Relaxed structures: Fm-3m Ag(100) on P4/nmm Bi2OS2(001)

2 cells of Ag(100) on 1 of Bi2OS2(001), with [010] along [100]; the film is strained by −3.2% and −3.2% in the plane and +4.2% along its normal. The learned potential PET-MAD placed the film on the substrate, for up to three pairs of terminations. DFT then relaxed up to 6 Å on each side of the interface, with the rest of the substrate held and the rest of the film rigid, and the same atoms of each slab alone.

The interface (Ag12Bi8O4S8), relaxed in r2SCAN+rVV10:
32
Lattice="3.9508 0 0 0 3.9508 0 0 0 51.2" pbc="T T F"
S 0.004 1.98 6.615
Bi 1.967 0.002 6.959
S 1.976 0.002 9.444
Bi 0 1.975 10.779
O 0 0 12.034
O 1.975 1.975 12.034
Bi 1.975 0 13.289
S 0 1.975 14.64
Bi 0 1.975 17.144
S 1.975 0 17.505
S 0 1.975 20.482
Bi 1.975 0 20.844
S 1.975 0 23.347
Bi 0 1.975 24.699
O 0 0 25.954
O 1.975 1.975 25.954
Bi 1.975 0 27.209
S 0.007 1.98 28.539
Bi 3.945 1.966 31.06
S 1.985 0.003 31.328
Ag 2.066 0.07 33.963
Ag 0.092 2.046 34.114
Ag 0.094 0.073 36.159
Ag 2.07 2.048 36.159
Ag 2.073 0.075 38.29
Ag 0.098 2.051 38.315
Ag 0.1 0.077 40.443
Ag 2.075 2.052 40.443
Ag 2.067 0.07 42.575
Ag 0.092 2.046 42.575
Ag 0.092 0.071 44.679
Ag 2.067 2.046 44.679

The strained slab of Fm-3m Ag(100) alone (Ag12), relaxed in r2SCAN+rVV10:
12
Lattice="3.9508 0 0 0 3.9508 0 0 0 24" pbc="T T F"
Ag 2.079 0.082 6.7
Ag 0.103 2.057 6.7
Ag 0.103 0.082 8.804
Ag 2.079 2.057 8.804
Ag 2.081 0.083 10.935
Ag 0.106 2.058 10.935
Ag 0.108 0.084 13.064
Ag 2.083 2.059 13.064
Ag 2.076 0.077 15.196
Ag 0.101 2.053 15.196
Ag 0.101 0.078 17.3
Ag 2.076 2.053 17.3
